Relaxed structures: amorphous Si38Zr36La26 oxide

A learned potential made each cell by melting and quenching, and DFT then relaxed it at 0 K.

A cell of the glass, with its volume free (La10O67Si13Zr13), relaxed in r2SCAN+rVV10:
103
Lattice="11.2195 0 0 0 11.2195 0 0 0 11.2195" pbc="T T T"
O 5.325 1.321 0.104
O 6.901 3.264 0.115
Si 3.204 4.826 0.292
O 4.207 3.548 0.497
O 8.046 5.704 0.458
O 6.499 10.286 0.455
O 1.659 4.54 0.55
O 1.274 1.925 0.74
La 7.844 1.066 1.016
Si 0.485 0.587 1.204
O 3.897 5.905 1.291
O 1.765 7.527 1.326
O 4.636 8.279 1.419
Si 3.316 7.414 1.728
La 6.361 4.973 1.903
O 7.715 8.461 1.938
La 3.598 1.441 1.967
O 10.332 0.76 2.124
Zr 5.974 9.542 2.287
O 1.501 0.029 2.375
O 6.552 0.303 2.764
O 5.434 2.981 2.811
O 9.747 6.751 3.154
O 4.106 10.26 3.27
O 3.124 7.316 3.35
La 0.645 6.71 3.627
Zr 8.848 8.361 3.633
O 7.799 4.561 3.669
O 10.751 9.241 3.679
O 2.879 3.111 3.93
Zr 0.142 11.11 3.91
O 4.679 5.278 3.969
O 0.445 4.426 4.149
O 6.917 9.497 4.213
O 4.381 1.138 4.505
Si 4.026 6.629 4.532
Si 3.537 10.925 4.628
O 0.518 1.932 4.727
Si 1.48 3.321 4.72
Zr 5.008 3.325 4.707
O 7.532 7.023 4.686
Zr 6.35 0.334 4.775
O 9.394 0.15 4.939
La 9.468 3.011 4.893
O 6.913 2.144 5.018
Si 7.673 5.436 5.038
O 5.065 7.739 4.963
O 1.974 10.956 4.976
O 2.779 6.354 5.566
O 6.364 4.841 5.828
O 8.964 8.869 5.941
O 4.424 10.386 5.938
O 8.983 5.176 5.965
O 0.382 7.211 6.115
Zr 6.612 8.389 6.065
O 1.818 3.621 6.32
Si 8.884 10.498 6.253
O 7.24 10.606 6.469
Si 1.902 7.271 6.627
O 2.444 8.808 6.629
O 4.413 2.657 6.807
O 10.042 2.586 6.932
Si 3.798 9.502 7.178
La 0.865 1.439 7.314
O 7.285 6.959 7.367
O 4.909 8.353 7.425
O 9.681 11.103 7.515
La 9.67 6.955 7.596
O 6.86 3.004 7.66
O 4.507 5.468 7.746
Si 5.444 2.267 7.982
Zr 6.495 5.11 7.969
Zr 2.662 4.403 8.053
O 2.195 6.625 8.065
O 3.552 10.331 8.534
O 0.916 10.721 8.492
O 5.689 0.8 8.599
La 8.803 2.299 8.795
O 2.275 2.675 9.031
O 0.775 4.698 8.978
O 8.907 8.889 9.011
O 8.265 4.742 9.059
Zr 4.388 7.147 9.157
O 5.044 3.224 9.315
O 10.957 1.67 9.388
Zr 10.215 10.378 9.411
O 6.041 6.206 9.769
O 0.234 8.709 9.791
O 5.543 8.802 9.81
O 3.308 5.404 10.016
O 9.817 6.467 10.029
Zr 1.948 9.91 10.002
O 2.901 8.133 10.143
Zr 5.075 10.731 10.135
Zr 0.681 3.135 10.331
O 8.764 0.34 10.357
La 0.959 6.673 10.395
Si 8.994 5.132 10.496
La 7.552 8.011 10.663
Si 5.428 2.849 10.841
O 9.918 3.819 10.82
O 0.308 10.762 11.211
O 3.362 10.876 11.18

A cell of the glass, with its volume free (La8O64Si14Zr12), relaxed in r2SCAN+rVV10:
98
Lattice="11.0445 0 0 0 11.0445 0 0 0 11.0445" pbc="T T T"
La 0.021 9.77 0.241
La 4.906 10.183 0.257
O 8.535 2.463 0.442
O 1.934 0.534 0.451
Si 1.439 6.061 0.52
Zr 7.362 4.224 0.598
O 0.673 7.489 0.849
O 5.477 4.747 0.931
O 2.961 6.099 1.032
O 5.345 7.444 1.124
O 3 2.898 1.215
O 0.359 5.103 1.381
O 8.061 6.043 1.381
O 9.308 8.408 1.411
Zr 7.232 8.038 1.474
Si 2.117 1.651 1.629
Zr 9.978 6.582 1.784
O 0.551 2.216 1.977
O 6.772 9.929 1.953
O 3.795 9.675 2.309
O 5.297 0.91 2.392
La 4.626 3.285 2.689
O 7.178 3.48 2.654
Si 6.61 0.113 2.945
O 7.946 0.988 2.945
La 4.005 7.413 2.948
O 2.605 1.07 3.052
O 10.602 0.233 3.357
Si 10.871 1.816 3.387
Si 7.989 2.463 3.619
O 9.594 2.844 3.623
O 6.517 7.593 3.64
O 9.823 6.481 3.726
Zr 3.916 10.841 3.971
O 2.681 3.659 4.148
O 4.522 5.403 4.091
O 10.743 8.886 4.374
O 6.169 10.714 4.453
O 0.606 1.987 4.805
O 2.153 6.188 4.936
Si 9.886 7.632 4.85
O 3.908 8.918 4.898
Si 3.264 4.941 4.955
O 4.434 1.628 5.061
O 7.545 2.275 5.196
Si 6.905 7.266 5.184
Zr 0.25 10.663 5.234
O 2.235 0.012 5.388
O 8.421 7.927 5.493
Zr 2.57 2.154 5.568
O 6.833 5.794 5.79
O 10.765 6.864 6.04
Si 1.029 5.878 6.085
O 0.771 4.304 6.161
O 5.96 8.105 6.337
Zr 6.457 0.641 6.372
Si 4.55 8.96 6.379
O 10.126 0.765 6.471
La 9.785 3.033 6.457
O 3.519 4.401 6.469
O 4.937 10.462 6.821
O 10.959 9.465 6.972
O 3.524 8.338 7.479
O 7.761 10.608 7.455
O 2.351 2.233 7.575
La 5.88 4.64 7.563
O 1.52 6.314 7.573
O 8.251 4.342 7.727
O 5.912 2.014 7.822
Zr 0.025 7.838 8.099
Zr 9.799 10.891 8.28
Zr 2.047 4.365 8.423
O 10.682 4.162 8.505
O 9.426 6.601 8.46
La 7.455 8.185 8.62
Si 9.291 5.008 8.76
O 9.052 1.754 8.93
Si 3.054 8.746 8.994
O 3.818 4.919 9.137
O 0.546 0.249 9.175
O 9.777 9.006 9.215
Zr 2.368 1.105 9.339
O 6.249 6.242 9.331
O 1.482 8.494 9.318
O 3.357 10.302 9.288
Si 5.801 1.979 9.469
O 1.723 2.942 9.87
O 6.398 3.413 9.916
O 4.367 1.503 9.994
O 1.237 5.533 10.062
O 3.981 7.995 10.067
O 6.806 0.853 10.175
Si 8.388 1.292 10.368
O 8.979 4.83 10.35
Zr 4.659 6.092 10.619
O 6.903 8.831 10.635
O 9.281 0.014 10.717
La 10.842 3.345 10.881

A cell of the glass, with its volume free (La10O67Si13Zr13), relaxed in r2SCAN+rVV10:
103
Lattice="11.1267 0 0 0 11.1267 0 0 0 11.1267" pbc="T T T"
O 3.818 6.38 0.117
O 10.016 1.138 0.307
Zr 6.262 9.95 0.358
O 1.814 8.168 0.466
Si 10.456 10.717 0.522
O 7.818 3.184 0.615
O 3.263 0.645 0.753
O 4.269 9.048 0.842
Zr 1.861 6.149 0.984
La 8.969 7.519 1.096
Si 7.094 1.823 1.218
O 0.813 10.744 1.208
O 9.46 9.826 1.443
O 5.598 2.43 1.47
O 6.004 5.451 1.586
O 10.96 6.408 1.57
O 6.831 8.48 1.728
La 0.947 1.988 1.777
Zr 5.015 7.384 1.826
Zr 2.514 9.628 1.811
O 5.667 10.975 2.002
O 3.23 2.992 2.403
O 8.571 5.432 2.375
O 1.401 4.678 2.507
O 3.153 6.497 2.503
Zr 4.355 1.197 2.615
O 7.805 1.393 2.614
Si 7.031 5.177 2.828
O 10.367 3.192 2.885
Zr 10.536 5.125 3.214
O 2.714 0.055 3.324
O 1.436 8.789 3.311
O 4.075 8.591 3.396
Si 2.497 3.933 3.509
O 11.091 0.707 3.641
O 6.52 6.536 3.679
O 9.031 7.65 3.728
La 8.548 10.354 3.741
O 6.9 3.936 3.805
O 4.905 2.157 4.33
O 1.532 2.974 4.38
Zr 2.738 7.21 4.367
Zr 7.104 2.03 4.534
Zr 1.044 10.406 4.518
O 3.324 4.831 4.592
O 0.792 6.273 4.598
Si 7.647 7.299 4.587
O 6.51 0.132 4.73
Zr 10.585 2.349 4.865
O 7.137 8.745 5.041
O 10.381 9.749 5.121
O 8.861 1.406 5.213
O 10.133 4.341 5.218
O 4.381 7.348 5.667
La 5.181 9.732 5.709
O 8.159 6.41 5.833
La 10.378 7.61 5.82
O 1.723 8.55 5.786
Zr 4.613 3.225 5.996
O 6.6 2.78 6.505
O 1.725 10.899 6.528
O 0.516 2.111 6.572
La 1.136 4.611 6.562
O 5.283 5.069 6.748
O 4.308 1.27 7.002
O 2.978 3.378 7.046
Si 4.3 6.355 6.958
Si 2.011 9.404 7.135
O 2.74 6.179 7.282
La 7.839 4.678 7.431
Zr 2.24 1.591 7.627
O 10.483 5.993 7.703
O 3.495 9.309 7.66
O 6.841 9.993 7.702
O 9.427 9.12 7.991
O 4.966 7.116 8.271
O 0.912 8.861 8.261
La 6.36 1.128 8.452
O 7.537 7.43 8.484
Si 7.844 9.069 8.561
O 8.275 2.594 8.779
O 1.239 3.146 8.817
Si 10.631 8.96 9.09
Si 10.474 5.997 9.309
Si 6.231 6.828 9.287
O 2.443 0.513 9.359
O 6.418 5.244 9.451
O 9.338 4.986 9.823
La 3.478 8.319 9.84
O 4.551 2.071 9.859
O 0.841 5.588 9.9
O 10.306 7.543 9.875
O 4.836 10.622 10
O 7.873 9.484 10.118
O 10.689 10.118 10.149
Si 1.208 3.964 10.164
Si 3.749 0.715 10.311
Zr 9.25 2.872 10.474
O 5.894 7.765 10.546
O 7.117 0.76 11.099
O 0.028 3.422 11.124
O 2.473 4.145 11.125
La 4.874 4.141 11.093

A cell of the glass, with its volume free (La8O64Si13Zr13), relaxed in r2SCAN+rVV10:
98
Lattice="10.9587 0 0 0 10.9587 0 0 0 10.9587" pbc="T T T"
Zr 1.339 5.241 0.318
O 0.642 7.177 0.291
O 8.585 7.676 0.31
O 2.315 3.281 0.509
O 6.637 5.779 0.696
O 6.579 2.581 0.982
O 7.598 10.123 0.973
O 10.535 10.096 1.014
O 1.708 0.825 1.057
O 9.114 1.649 1.104
O 4.15 10.024 1.448
O 2.999 5.777 1.471
O 0.155 4.411 1.662
Zr 10.276 8.084 1.692
Si 2.098 2.242 1.765
Si 7.945 2.434 1.882
O 8.498 3.892 2.379
O 3.589 2.31 2.462
O 9.602 6.279 2.517
Si 9.906 4.691 2.687
La 7.176 6.834 2.73
Zr 0.629 10.858 2.671
O 1.045 2.166 3.006
Si 3.375 6.137 3.02
O 8.772 8.675 2.99
O 7.534 1.497 3.147
O 0.581 8.778 3.083
O 4.901 5.6 3.245
Zr 7.686 10.27 3.235
O 3.292 7.741 3.271
O 6.117 8.973 3.311
Zr 4.188 9.548 3.364
O 2.381 10.664 3.772
O 5.06 0.508 3.95
Si 4.287 1.919 3.855
O 9.939 0.102 3.973
O 2.307 5.474 4.053
O 5.392 3.045 4.234
O 10.326 4.422 4.222
O 7.295 5.704 4.685
La 1.307 3.472 5.096
La 1.032 7.32 5.149
Zr 6.921 1.832 5.189
O 3.28 1.978 5.174
Zr 5.525 5.042 5.21
O 7.459 10.808 5.21
Si 9.97 0.794 5.463
O 8.977 2.076 5.547
O 3.702 9.277 5.642
O 0.601 1.169 5.705
O 4.957 6.93 5.763
Zr 2.411 0.034 5.854
O 9.836 6.979 5.902
La 8.903 4.64 6.174
O 6.708 3.66 6.266
O 1.006 5.379 6.521
Si 4.123 7.993 6.587
O 1.089 9.598 6.596
O 4.056 4.512 6.722
O 9.667 10.742 6.777
O 5.864 1.256 6.897
O 7.896 8.443 6.964
Zr 4.29 2.516 7.256
O 2.767 7.328 7.259
Si 9.148 7.528 7.263
O 3.219 0.691 7.513
O 2.24 3.068 7.642
Si 10.806 9.916 7.618
La 7.17 10.354 7.662
O 9.908 3.474 7.798
O 5.009 8.609 7.849
Zr 2.368 5.082 7.878
O 10.399 8.365 8.022
O 8.683 6.271 8.196
O 0.354 10.647 8.959
O 5.686 6.316 9.206
O 4.455 2.677 9.282
Si 10.356 3.636 9.301
Si 5.428 7.875 9.261
O 7.996 1.198 9.386
O 0.797 4.531 9.387
La 1.8 8.259 9.501
La 2.101 1.478 9.555
O 6.729 3.937 9.603
O 2.805 5.945 9.746
O 6.746 8.681 9.708
O 8.9 9.796 9.654
O 10.771 2.158 9.897
Zr 7.766 5.578 9.972
Zr 6.338 1.963 10.058
O 2.756 10.217 10.114
O 5.265 0.116 10.171
O 9.373 4.448 10.316
O 4.338 8.38 10.374
Zr 9.667 0.527 10.509
Si 7.943 9.077 10.752
Si 4.213 10.024 10.808
La 4.73 4.8 10.949

A cell of the glass, with its volume free (La10O65Si13Zr12), relaxed in r2SCAN+rVV10:
100
Lattice="11.1387 0 0 0 11.1387 0 0 0 11.1387" pbc="T T T"
O 10.905 3.775 0.021
O 7.264 3.139 0.178
O 0.847 8.843 0.177
Zr 10.884 10.542 0.197
Zr 1.267 5.644 0.258
O 6.251 8.16 0.521
O 3.463 9.115 0.539
Zr 4.275 7.285 0.555
O 2.302 3.943 0.665
O 8.743 7.093 0.801
O 9 10.987 1.131
O 5.345 5.564 1.229
Zr 1.062 2.339 1.382
La 9.126 4.326 1.625
O 2.628 6.684 1.63
O 6.209 10.424 1.762
O 2.496 1.189 1.893
O 4.797 3.202 1.934
O 0.167 5.58 1.88
O 10.068 2.067 1.983
Si 6.185 8.854 2.017
O 0.335 10.573 2.236
Si 9.071 0.862 2.404
Si 8.817 7.559 2.377
La 4.617 0.932 2.523
Si 5.374 4.577 2.541
La 2.261 9.036 2.596
O 7.619 1.518 2.724
O 4.845 8.175 2.653
O 9.995 8.589 2.757
O 7.436 8.278 2.878
O 6.885 4.337 3.156
O 8.955 6.189 3.22
O 0.816 3.143 3.466
La 2.042 5.276 3.469
Si 10.578 9.96 3.467
O 4.436 5.212 3.704
O 9.459 11.117 3.738
O 9.303 3.599 4.172
O 3.608 10.351 4.151
Zr 7.217 2.625 4.304
O 2.273 7.402 4.271
O 5.397 2.047 4.53
Si 10.919 3.458 4.67
O 0.392 9.519 4.664
La 4.969 7.107 4.928
O 0.021 5.042 5.124
Zr 8.928 5.537 5.17
O 7.084 6.089 5.621
Si 3.802 10.293 5.751
O 10.887 2.431 5.91
O 9.599 7.279 5.944
La 0.912 7.728 6.067
O 7.629 1.927 6.163
O 5.378 10.619 6.187
O 3.057 5.872 6.373
O 3.754 8.76 6.372
O 2.952 0.244 6.604
O 2.892 3.084 6.627
O 5.233 4.329 6.569
O 7.444 8.892 6.645
La 5.194 1.785 6.88
O 8.538 4.357 6.887
Si 3.632 4.446 6.982
Si 8.729 8.056 7.1
Zr 9.299 2.334 7.246
O 5.461 7.086 7.377
O 10.197 0.507 7.579
Zr 6.753 5.388 7.619
O 9.97 8.975 7.65
Zr 5.737 9.252 7.772
La 1.561 1.486 7.969
O 8.284 6.936 8.231
O 1.83 7.947 8.205
Zr 3.552 6.905 8.271
O 10.835 3.231 8.493
Si 10.271 10.323 8.487
O 3.682 4.836 8.586
O 5.481 0.061 8.809
O 6.491 3.611 8.806
O 3.835 2.12 9.002
O 0.644 10.307 9.069
O 8.38 1.913 9.165
O 4.291 8.588 9.183
O 7.069 9.095 9.361
O 0.171 5.708 9.612
Si 4.28 0.731 9.733
Si 10.521 4.3 9.657
O 6.192 6.057 9.733
O 2.93 11.028 9.695
Si 7.748 3.267 9.799
O 8.857 4.521 9.778
O 9.387 10.332 9.848
Zr 2.273 9.123 9.888
Zr 7.558 7.342 10.214
O 2.924 6.68 10.279
La 4.699 3.749 10.706
La 7.216 11.13 10.691
O 0.587 1.11 10.977
O 5.019 1.154 11.106

A cell of the glass, with its volume free (La8O66Si14Zr13), relaxed in r2SCAN+rVV10:
101
Lattice="11.1435 0 0 0 11.1435 0 0 0 11.1435" pbc="T T T"
O 10.537 3.826 0.004
Si 9.384 4.959 0.306
O 4.484 2.574 0.445
O 4.288 10.395 0.47
O 4.089 7.801 0.58
Si 11.003 2.404 0.72
Si 5.182 6.57 0.739
La 1.14 7.036 0.753
O 7.01 0.892 1.015
O 1.409 2.585 1.126
O 10.213 8.676 1.093
Zr 3.351 0.958 1.317
Zr 2.958 4.091 1.307
O 6.454 7.119 1.547
O 4.73 5.226 1.565
O 9.777 1.98 1.711
La 6.32 9.701 1.814
O 6.963 3.271 1.898
O 9.082 4.919 1.887
O 1.784 11.011 2.022
O 8.96 10.698 2.081
O 2.087 5.443 2.352
O 1.925 8.333 2.505
Si 9.764 9.341 2.51
O 4.638 0.377 2.722
Zr 7.988 1.627 2.686
O 3.318 2.644 2.859
O 10.979 6.531 2.915
Si 1.518 9.803 3.056
Si 10.004 5.303 3.165
La 6.267 5.001 3.392
O 8.679 8.42 3.396
O 11.055 9.683 3.437
O 10.723 3.9 3.647
O 7.043 0.161 3.712
O 5.356 9.218 4.034
O 4.338 6.486 4.125
O 8.798 5.769 4.18
La 1.849 6.757 4.324
O 7.657 2.721 4.439
O 2.383 9.917 4.446
Si 3.379 2.82 4.456
Zr 5.246 0.021 4.562
Si 8.464 7.325 4.619
O 1.956 3.485 4.949
O 4.669 3.7 4.891
O 6.901 7.062 4.979
Si 0.374 3.84 5.078
O 3.564 1.36 5.228
Zr 5.035 7.773 5.311
O 0.544 0.3 5.608
O 9.089 0.781 5.601
O 0.218 5.324 5.636
Si 7.77 1.78 5.766
O 9.28 7.721 5.928
O 6.346 1.018 6.094
O 10.778 2.789 6.074
Zr 2.402 10.942 6.182
Si 10.557 1.199 6.263
O 3.269 7.662 6.301
O 4.468 10.173 6.41
O 0.748 7.557 6.626
O 7.902 2.708 7.068
La 5.47 3.134 7.179
La 9.375 9.634 7.294
Zr 10.367 6.21 7.371
Si 2.102 7.925 7.398
O 5.217 5.55 7.722
O 1.958 9.543 7.673
O 7.197 9.792 7.702
O 10.408 0.85 7.827
O 2.28 1.072 7.841
O 8.506 5.321 7.783
Zr 5.45 10.425 8.135
O 11.092 4.78 8.408
O 3.367 3.362 8.645
O 10.06 7.828 8.632
O 4.793 1.179 8.652
La 9.557 3.129 8.722
O 2.449 6.958 8.655
Si 3.261 1.754 8.966
Zr 6.93 5.603 8.994
Zr 3.612 5.401 9.127
O 6.138 3.651 9.325
O 4.5 9.172 9.354
La 0.935 10.817 9.548
O 7.478 7.32 9.717
O 9.787 10.108 9.721
O 8.006 1.684 10.022
O 2.672 1.125 10.333
O 5.196 6.011 10.333
Zr 9.068 8.203 10.425
O 8.066 4.521 10.613
O 10.772 1.282 10.688
O 2.095 9.073 10.668
O 2.536 5.181 10.807
Si 3.707 9.116 10.791
O 10.003 6.374 11.025
Zr 8.827 0.224 11.102
Zr 6.487 2.724 11.128
O 7.704 9.653 11.073
